Relaxed structures from a DFT study of interstitial Al at the 30° Shockley partial in Si (Fd-3m)

They can include metastable forms and reference structures, such as a clean host or a free molecule. Learned potentials proposed many of the starting structures, and made any amorphous part.

The defect in the perfect supercell (AlSi576, charge +2), relaxed in r2SCAN:
577
Lattice="20.0042 -18.8602 0 20.0042 18.8602 0 0 0 15.3993" pbc="T T T"
Si 20.003 -16.5 0.001
Si 22.226 -15.719 0.001
Si 22.224 -13.36 0.001
Si 15.56 -13.349 0.001
Si 17.783 -12.569 0.001
Si 24.446 -12.578 0.002
Si 11.113 -10.21 0
Si 17.782 -10.211 0
Si 24.436 -10.218 0.004
Si 13.336 -9.428 0.001
Si 20.004 -9.429 0.001
Si 26.655 -9.432 0.012
Si 13.336 -7.07 -0.001
Si 20.005 -7.072 -0.001
Si 26.665 -7.071 0.001
Si 8.89 -6.287 0
Si 15.559 -6.288 0
Si 22.227 -6.286 0.001
Si 28.888 -6.283 0.018
Si 8.89 -3.929 -0.001
Si 15.56 -3.93 -0.001
Si 22.228 -3.928 0
Si 35.558 -3.918 0.001
Si 4.443 -3.145 0
Si 11.113 -3.147 0
Si 17.783 -3.147 0
Si 24.449 -3.141 0.001
Si 31.092 -3.062 0.044
Si 4.443 -0.787 0
Si 11.113 -0.79 -0.001
Si 17.784 -0.79 -0.001
Si 24.45 -0.782 0
Si 37.786 -0.779 0.001
Si 31.103 -0.719 0.025
Si 0.001 0.001 0.002
Si 6.666 -0.006 0
Si 13.337 -0.008 0
Si 20.005 -0.003 0
Si 26.671 0.006 0.002
Si 33.342 0.022 0.006
Si 13.338 2.349 0
Si 6.664 2.351 0
Si 20.007 2.355 0
Si 26.672 2.364 0.001
Si 33.342 2.378 0.003
Si 8.888 3.13 0.001
Si 15.562 3.129 0
Si 22.227 3.142 0
Si 28.891 3.157 0.003
Si 35.566 3.155 0.003
Si 8.881 5.487 0.002
Si 15.568 5.486 0.005
Si 22.229 5.5 0
Si 28.893 5.513 0
Si 11.11 6.252 0.004
Si 17.786 6.278 0.001
Si 24.449 6.288 0.001
Si 31.117 6.293 0.001
Si 11.099 8.609 0.023
Si 17.79 8.635 0.004
Si 24.451 8.646 0
Si 20.009 9.428 0.001
Si 26.671 9.433 0
Si 20.007 11.787 0.001
Si 26.671 11.791 0
Si 22.228 12.573 0.001
Si 22.225 14.931 0
Si 17.781 15.72 0
Si 13.371 9.358 0.059
Si 13.369 11.751 0.055
Si 18.892 -15.715 1.926
Si 18.891 -13.356 1.925
Si 25.557 -13.364 1.926
Si 14.447 -12.567 1.927
Si 21.114 -12.574 1.926
Si 14.447 -10.21 1.925
Si 21.11 -10.216 1.926
Si 27.775 -10.225 1.927
Si 10.001 -9.427 1.925
Si 16.67 -9.428 1.926
Si 23.331 -9.431 1.93
Si 10.002 -7.07 1.924
Si 16.671 -7.071 1.924
Si 23.335 -7.072 1.925
Si 30.001 -7.08 1.934
Si 12.224 -6.287 1.925
Si 18.893 -6.289 1.925
Si 25.557 -6.285 1.929
Si 32.216 -6.283 1.938
Si 5.555 -3.928 1.924
Si 12.225 -3.93 1.924
Si 18.895 -3.931 1.924
Si 25.56 -3.926 1.925
Si 32.231 -3.917 1.922
Si 7.778 -3.146 1.925
Si 14.448 -3.148 1.925
Si 21.116 -3.145 1.925
Si 27.782 -3.139 1.927
Si 34.453 -3.135 1.928
Si 1.111 -0.784 1.926
Si 7.778 -0.789 1.925
Si 14.449 -0.791 1.924
Si 21.117 -0.787 1.924
Si 27.782 -0.777 1.927
Si 34.452 -0.775 1.926
Si 3.334 -0.002 1.926
Si 10.001 -0.007 1.925
Si 16.672 -0.008 1.925
Si 23.338 0 1.926
Si 29.993 0.04 1.946
Si 36.675 0.006 1.927
Si 10.001 2.35 1.926
Si 16.674 2.349 1.926
Si 3.332 2.357 1.925
Si 23.339 2.359 1.925
Si 30 2.39 1.936
Si 36.674 2.364 1.926
Si 5.555 3.138 1.926
Si 12.225 3.129 1.926
Si 18.895 3.137 1.925
Si 25.56 3.146 1.926
Si 32.228 3.157 1.93
Si 12.228 5.486 1.933
Si 18.897 5.495 1.926
Si 25.561 5.505 1.925
Si 32.229 5.513 1.927
Si 14.457 6.247 1.939
Si 7.775 6.278 1.928
Si 21.117 6.284 1.925
Si 27.782 6.294 1.926
Si 21.119 8.643 1.925
Si 27.783 8.651 1.925
Si 9.992 9.421 1.94
Si 16.69 9.428 1.932
Si 23.34 9.43 1.925
Si 16.675 11.788 1.93
Si 23.339 11.789 1.925
Si 18.898 12.575 1.926
Si 25.56 12.575 1.925
Si 18.892 14.934 1.925
Si 21.115 15.717 1.925
Si 14.49 8.594 1.989
Si 20.003 -16.501 3.85
Si 22.225 -13.36 3.85
Si 13.336 -7.07 3.849
Si 20.004 -7.073 3.85
Si 8.89 -6.286 3.85
Si 15.559 -6.288 3.85
Si 8.89 -3.929 3.849
Si 15.56 -3.931 3.849
Si 22.227 -3.929 3.85
Si 28.895 -3.926 3.85
Si 11.113 -3.147 3.85
Si 17.783 -3.149 3.849
Si 4.445 -0.786 3.85
Si 11.114 -0.79 3.849
Si 17.785 -0.793 3.848
Si 13.337 -0.009 3.85
Si 20.005 -0.004 3.85
Si 6.667 2.355 3.85
Si 20.007 2.354 3.849
Si 22.228 3.142 3.85
Si 22.229 5.5 3.849
Si 24.45 6.288 3.85
Si 24.452 8.647 3.849
Si 26.672 9.435 3.849
Si 26.671 11.792 3.849
Si 22.226 14.932 3.85
Si 22.226 -15.718 3.85
Si 15.558 -13.354 3.85
Si 17.78 -12.572 3.851
Si 24.447 -12.576 3.851
Si 11.113 -10.209 3.85
Si 17.779 -10.214 3.85
Si 24.446 -10.218 3.85
Si 13.335 -9.427 3.85
Si 20.001 -9.431 3.852
Si 26.668 -9.432 3.852
Si 26.669 -7.074 3.851
Si 22.225 -6.287 3.851
Si 28.89 -6.285 3.856
Si 35.564 -3.924 3.851
Si 4.444 -3.144 3.85
Si 24.449 -3.142 3.851
Si 31.116 -3.138 3.85
Si 24.449 -0.783 3.851
Si 31.117 -0.776 3.85
Si 37.786 -0.782 3.85
Si 0 0.001 3.851
Si 6.667 -0.003 3.85
Si 26.669 0.004 3.852
Si 33.339 0.007 3.852
Si 13.339 2.348 3.851
Si 26.671 2.363 3.851
Si 33.339 2.366 3.851
Si 8.89 3.137 3.85
Si 15.564 3.123 3.855
Si 35.562 3.148 3.851
Si 28.888 3.162 3.859
Si 8.889 5.495 3.851
Si 15.57 5.478 3.861
Si 28.892 5.517 3.854
Si 11.112 6.276 3.853
Si 17.786 6.28 3.851
Si 31.116 6.294 3.852
Si 11.116 8.634 3.855
Si 17.794 8.64 3.856
Si 13.334 9.427 3.861
Si 20.013 9.429 3.853
Si 13.34 11.788 3.854
Si 20.007 11.788 3.851
Si 15.56 12.577 3.851
Si 22.228 12.574 3.85
Si 17.782 15.72 3.851
Si 18.892 -15.716 5.775
Si 18.892 -13.357 5.774
Si 25.559 -13.362 5.774
Si 14.446 -12.57 5.775
Si 21.114 -12.574 5.775
Si 14.446 -10.212 5.774
Si 21.114 -10.216 5.774
Si 27.782 -10.22 5.774
Si 10.001 -9.426 5.775
Si 16.668 -9.43 5.775
Si 23.336 -9.431 5.775
Si 10.002 -7.069 5.774
Si 16.67 -7.072 5.774
Si 23.337 -7.073 5.774
Si 30.007 -7.075 5.775
Si 12.224 -6.287 5.775
Si 18.892 -6.289 5.775
Si 25.558 -6.286 5.775
Si 32.226 -6.284 5.775
Si 5.556 -3.927 5.774
Si 12.225 -3.93 5.774
Si 18.894 -3.931 5.774
Si 25.561 -3.928 5.775
Si 32.229 -3.924 5.775
Si 7.778 -3.145 5.775
Si 14.448 -3.149 5.775
Si 21.116 -3.145 5.775
Si 27.783 -3.141 5.775
Si 34.451 -3.138 5.775
Si 1.111 -0.784 5.774
Si 7.779 -0.787 5.774
Si 14.45 -0.792 5.774
Si 21.116 -0.787 5.774
Si 27.784 -0.782 5.775
Si 34.451 -0.779 5.775
Si 3.333 -0.001 5.775
Si 10.002 -0.005 5.774
Si 16.674 -0.015 5.774
Si 23.337 0 5.775
Si 30.005 0.006 5.775
Si 36.674 0.004 5.776
Si 16.679 2.339 5.774
Si 3.333 2.357 5.774
Si 10.002 2.352 5.774
Si 23.338 2.359 5.774
Si 30.005 2.366 5.775
Si 36.674 2.362 5.775
Si 5.555 3.14 5.775
Si 12.225 3.133 5.774
Si 18.896 3.137 5.774
Si 25.558 3.146 5.775
Si 32.227 3.15 5.776
Si 12.227 5.491 5.774
Si 18.899 5.496 5.774
Si 25.56 5.505 5.775
Si 32.228 5.508 5.775
Si 7.778 6.282 5.775
Si 14.449 6.277 5.774
Si 21.119 6.284 5.775
Si 27.778 6.3 5.775
Si 14.454 8.638 5.774
Si 21.125 8.643 5.774
Si 27.781 8.656 5.774
Si 9.999 9.427 5.775
Si 16.674 9.429 5.774
Si 23.344 9.431 5.775
Si 16.673 11.788 5.774
Si 23.34 11.789 5.774
Si 18.894 12.575 5.775
Si 25.561 12.575 5.775
Si 18.893 14.933 5.774
Si 21.115 15.717 5.775
Si 20.003 -16.501 7.699
Si 22.226 -15.718 7.7
Si 15.558 -13.354 7.699
Si 22.225 -13.36 7.699
Si 17.78 -12.572 7.7
Si 24.447 -12.576 7.699
Si 11.113 -10.209 7.699
Si 17.779 -10.214 7.698
Si 24.446 -10.218 7.699
Si 13.335 -9.427 7.7
Si 20.001 -9.431 7.698
Si 26.668 -9.432 7.697
Si 13.336 -7.07 7.699
Si 20.003 -7.073 7.699
Si 26.669 -7.074 7.699
Si 8.89 -6.286 7.7
Si 15.559 -6.288 7.7
Si 22.225 -6.287 7.699
Si 28.89 -6.285 7.695
Si 8.89 -3.929 7.699
Si 15.56 -3.931 7.699
Si 22.228 -3.929 7.699
Si 28.895 -3.926 7.7
Si 35.564 -3.925 7.698
Si 4.444 -3.144 7.7
Si 11.113 -3.147 7.699
Si 17.783 -3.149 7.7
Si 24.449 -3.142 7.7
Si 31.116 -3.138 7.7
Si 4.445 -0.786 7.699
Si 11.114 -0.79 7.698
Si 17.785 -0.793 7.7
Si 24.449 -0.783 7.699
Si 31.117 -0.776 7.7
Si 37.786 -0.782 7.699
Si 0 0.001 7.7
Si 6.668 -0.003 7.699
Si 13.337 -0.009 7.699
Si 20.005 -0.004 7.7
Si 26.67 0.003 7.699
Si 33.339 0.007 7.7
Si 13.339 2.348 7.696
Si 6.667 2.355 7.698
Si 20.007 2.354 7.699
Si 26.671 2.363 7.699
Si 33.339 2.366 7.699
Si 8.89 3.137 7.699
Si 15.564 3.123 7.693
Si 22.228 3.142 7.7
Si 35.562 3.148 7.7
Si 28.888 3.162 7.693
Si 8.889 5.495 7.697
Si 15.57 5.478 7.686
Si 22.229 5.5 7.7
Si 28.891 5.517 7.696
Si 11.113 6.276 7.696
Si 17.786 6.28 7.698
Si 24.45 6.288 7.7
Si 31.116 6.294 7.699
Si 11.116 8.634 7.694
Si 17.795 8.64 7.692
Si 24.452 8.646 7.7
Si 13.334 9.427 7.687
Si 20.013 9.429 7.696
Si 26.672 9.435 7.701
Si 13.341 11.788 7.696
Si 20.007 11.788 7.697
Si 26.671 11.792 7.7
Si 15.56 12.577 7.699
Si 22.228 12.574 7.7
Si 22.226 14.932 7.699
Si 17.782 15.72 7.7
Si 18.892 -15.715 9.624
Si 18.892 -13.356 9.623
Si 25.557 -13.364 9.623
Si 14.447 -12.567 9.624
Si 21.114 -12.574 9.624
Si 14.447 -10.21 9.623
Si 21.11 -10.216 9.622
Si 27.776 -10.225 9.622
Si 10.001 -9.427 9.625
Si 16.67 -9.428 9.624
Si 23.331 -9.431 9.62
Si 10.002 -7.07 9.624
Si 16.671 -7.071 9.624
Si 23.335 -7.072 9.624
Si 30.001 -7.081 9.615
Si 12.224 -6.287 9.625
Si 18.893 -6.289 9.625
Si 25.557 -6.285 9.622
Si 32.216 -6.283 9.612
Si 5.555 -3.928 9.624
Si 12.225 -3.93 9.624
Si 18.895 -3.931 9.624
Si 25.561 -3.926 9.624
Si 32.232 -3.917 9.628
Si 7.778 -3.146 9.625
Si 14.448 -3.148 9.624
Si 21.116 -3.145 9.625
Si 27.783 -3.139 9.624
Si 34.453 -3.135 9.622
Si 1.111 -0.784 9.623
Si 7.778 -0.789 9.623
Si 14.449 -0.791 9.623
Si 21.117 -0.787 9.624
Si 27.782 -0.777 9.624
Si 34.452 -0.775 9.624
Si 3.334 -0.002 9.624
Si 10.001 -0.007 9.624
Si 16.672 -0.008 9.624
Si 23.338 0 9.625
Si 29.993 0.04 9.605
Si 36.675 0.006 9.624
Si 10.001 2.35 9.622
Si 16.674 2.349 9.622
Si 3.332 2.357 9.623
Si 23.339 2.359 9.624
Si 30 2.39 9.615
Si 36.674 2.364 9.624
Si 5.555 3.138 9.624
Si 12.225 3.129 9.622
Si 18.895 3.137 9.624
Si 25.56 3.146 9.625
Si 32.228 3.157 9.622
Si 12.228 5.486 9.615
Si 18.897 5.495 9.622
Si 25.561 5.505 9.624
Si 32.229 5.513 9.623
Si 14.458 6.247 9.61
Si 7.775 6.278 9.621
Si 21.117 6.284 9.624
Si 27.782 6.293 9.624
Si 14.491 8.594 9.557
Si 21.119 8.643 9.623
Si 27.783 8.651 9.625
Si 9.993 9.421 9.611
Si 16.69 9.427 9.617
Si 23.34 9.43 9.625
Si 16.676 11.788 9.618
Si 23.339 11.789 9.624
Si 18.898 12.575 9.624
Si 25.56 12.575 9.625
Si 18.893 14.934 9.624
Si 21.116 15.718 9.625
Si 20.004 -16.499 11.549
Si 22.226 -15.718 11.549
Si 22.224 -13.359 11.548
Si 15.56 -13.348 11.548
Si 17.783 -12.569 11.549
Si 24.446 -12.578 11.547
Si 11.113 -10.21 11.549
Si 17.782 -10.211 11.549
Si 24.437 -10.218 11.544
Si 13.336 -9.428 11.55
Si 20.004 -9.429 11.549
Si 26.655 -9.432 11.538
Si 13.336 -7.07 11.549
Si 20.005 -7.072 11.549
Si 26.665 -7.072 11.549
Si 8.89 -6.287 11.55
Si 15.559 -6.288 11.549
Si 22.226 -6.286 11.55
Si 28.888 -6.284 11.531
Si 8.89 -3.929 11.549
Si 15.56 -3.931 11.549
Si 22.228 -3.928 11.549
Si 35.56 -3.918 11.549
Si 4.444 -3.145 11.55
Si 11.113 -3.147 11.549
Si 17.783 -3.148 11.549
Si 24.449 -3.141 11.549
Si 31.092 -3.062 11.507
Si 4.443 -0.787 11.549
Si 11.114 -0.79 11.548
Si 17.784 -0.79 11.549
Si 24.45 -0.783 11.549
Si 37.786 -0.778 11.549
Si 31.103 -0.719 11.525
Si 0.001 0.001 11.549
Si 6.666 -0.006 11.549
Si 13.337 -0.008 11.549
Si 20.005 -0.003 11.549
Si 26.671 0.006 11.549
Si 33.343 0.022 11.545
Si 13.338 2.349 11.547
Si 6.664 2.351 11.548
Si 20.007 2.355 11.549
Si 26.672 2.364 11.549
Si 33.342 2.377 11.547
Si 8.888 3.13 11.548
Si 15.562 3.129 11.548
Si 22.228 3.142 11.55
Si 28.891 3.156 11.549
Si 35.566 3.156 11.549
Si 8.881 5.487 11.546
Si 15.568 5.486 11.543
Si 22.229 5.501 11.549
Si 28.893 5.513 11.549
Si 11.11 6.253 11.545
Si 17.787 6.278 11.548
Si 24.449 6.288 11.55
Si 31.117 6.293 11.55
Si 11.101 8.61 11.527
Si 17.79 8.635 11.544
Si 24.451 8.646 11.549
Si 13.373 9.358 11.488
Si 20.009 9.428 11.549
Si 26.671 9.433 11.55
Si 13.369 11.753 11.495
Si 20.007 11.786 11.548
Si 26.671 11.791 11.549
Si 22.228 12.573 11.55
Si 22.225 14.931 11.549
Si 28.896 -3.918 11.553
Si 15.578 12.577 11.553
Si 17.782 15.72 11.55
Si 18.903 -15.702 13.475
Si 25.543 -13.379 13.474
Si 18.898 -13.347 13.474
Si 14.448 -12.568 13.475
Si 21.119 -12.569 13.475
Si 27.701 -10.264 13.474
Si 14.447 -10.211 13.474
Si 21.116 -10.212 13.474
Si 10.001 -9.427 13.475
Si 16.67 -9.429 13.475
Si 23.337 -9.428 13.474
Si 10.002 -7.07 13.474
Si 16.671 -7.071 13.474
Si 23.338 -7.071 13.474
Si 29.942 -7.109 13.474
Si 12.224 -6.287 13.475
Si 18.893 -6.288 13.475
Si 25.559 -6.283 13.475
Al 32.228 -5.95 13.476
Si 5.555 -3.929 13.474
Si 12.225 -3.93 13.474
Si 18.895 -3.93 13.474
Si 25.56 -3.925 13.474
Si 32.228 -3.595 13.475
Si 7.778 -3.146 13.475
Si 14.448 -3.148 13.474
Si 21.116 -3.144 13.475
Si 27.78 -3.135 13.475
Si 34.501 -3.063 13.475
Si 1.108 -0.787 13.474
Si 7.778 -0.789 13.474
Si 14.449 -0.79 13.473
Si 21.117 -0.786 13.474
Si 27.783 -0.775 13.475
Si 34.479 -0.72 13.475
Si 3.33 -0.006 13.475
Si 10.001 -0.008 13.474
Si 16.672 -0.008 13.474
Si 23.338 0.001 13.475
Si 30 0.022 13.475
Si 36.698 0.038 13.475
Si 10 2.35 13.473
Si 16.674 2.349 13.473
Si 3.326 2.35 13.474
Si 23.339 2.359 13.474
Si 30.003 2.378 13.475
Si 36.686 2.388 13.475
Si 5.547 3.127 13.474
Si 12.225 3.127 13.474
Si 18.895 3.137 13.474
Si 25.56 3.147 13.475
Si 32.228 3.154 13.475
Si 12.225 5.483 13.473
Si 18.897 5.496 13.474
Si 25.561 5.505 13.474
Si 32.229 5.511 13.474
Si 7.76 6.248 13.474
Si 14.453 6.252 13.474
Si 21.117 6.284 13.475
Si 27.781 6.294 13.475
Si 14.476 8.609 13.473
Si 21.119 8.642 13.474
Si 27.783 8.651 13.474
Si 9.929 9.357 13.475
Si 16.688 9.421 13.474
Si 23.339 9.43 13.475
Si 12.224 10.543 13.472
Si 16.682 11.779 13.474
Si 23.338 11.788 13.474
Si 18.9 12.574 13.475
Si 25.56 12.574 13.475
Si 18.891 14.932 13.474
Si 21.114 15.715 13.475
Si 28.896 -3.917 15.396
Si 15.577 12.576 15.396
